Relaxed structures: P-3m1 HfTe2(0001) on R-3m Pt3Te4(0001)

1 cell of HfTe2(0001) on 1 of Pt3Te4(0001), with [1-210] along [1-210]; the film is strained by +0.8% and +0.8% in the plane and −0.7% along its normal. The learned potential PET-MAD placed the film on the substrate, for up to three pairs of terminations. DFT then relaxed up to 6 Å on each side of the interface, with the rest of the substrate held and the rest of the film rigid, and the same atoms of each slab alone.

The interface (2 Hf, 3 Pt and 8 Te atoms), relaxed in r2SCAN+rVV10:
13
Lattice="3.997 0 0 -1.9985 3.4615 0 0 0 35.84" pbc="T T F"
Te -0.011 2.303 6.602
Pt 1.987 1.148 8.006
Te 1.987 3.458 9.392
Te -0.003 2.311 12.073
Pt 1.999 1.156 13.299
Pt 3.989 0.007 14.762
Te -0.007 2.315 15.973
Te 1.999 1.164 19.01
Hf 0.002 0.01 20.754
Te -0.004 2.321 22.479
Te 1.996 1.178 25.754
Hf 0.005 0.019 27.485
Te 0 2.331 29.225

The slab of R-3m Pt3Te4(0001) alone (3 Pt and 4 Te atoms), relaxed in r2SCAN+rVV10:
7
Lattice="3.997 0 0 -1.9985 3.4615 0 0 0 23.04" pbc="T T F"
Te -0.011 2.303 6.818
Pt 1.987 1.148 8.222
Te 1.987 3.458 9.608
Te -0.003 2.306 12.291
Pt 2 1.15 13.521
Pt 3.985 0.004 14.981
Te -0.017 2.315 16.205

The strained slab of P-3m1 HfTe2(0001) alone (2 Hf and 4 Te atoms), relaxed in r2SCAN+rVV10:
6
Lattice="3.997 0 0 -1.9985 3.4615 0 0 0 24" pbc="T T F"
Te 2.002 1.17 6.88
Hf 0.003 0.011 8.618
Te 0.002 2.325 10.349
Te 1.999 1.183 13.649
Hf 0.008 0.024 15.38
Te 0.003 2.336 17.12

The interface (2 Hf, 3 Pt and 8 Te atoms), relaxed in r2SCAN+rVV10:
13
Lattice="3.997 0 0 -1.9985 3.4615 0 0 0 35.84" pbc="T T F"
Te 0.002 2.305 6.622
Pt 2.001 1.151 7.825
Pt -1.995 3.46 9.298
Te 0.005 2.308 10.527
Te 2.001 1.157 13.192
Pt 0.002 0.003 14.572
Te 0 2.312 15.948
Te 2.011 1.16 18.999
Hf 0.01 0.008 20.739
Te 0.007 2.318 22.468
Te 2.006 1.176 25.743
Hf 0.015 0.018 27.474
Te 0.01 2.33 29.213

The slab of R-3m Pt3Te4(0001) alone (3 Pt and 4 Te atoms), relaxed in r2SCAN+rVV10:
7
Lattice="3.997 0 0 -1.9985 3.4615 0 0 0 23.04" pbc="T T F"
Te 0.002 2.305 6.817
Pt 2.001 1.151 8.021
Pt -1.995 3.46 9.494
Te 0.005 2.308 10.723
Te 1.998 1.155 13.413
Pt 0 0.001 14.785
Te -0.001 2.309 16.178
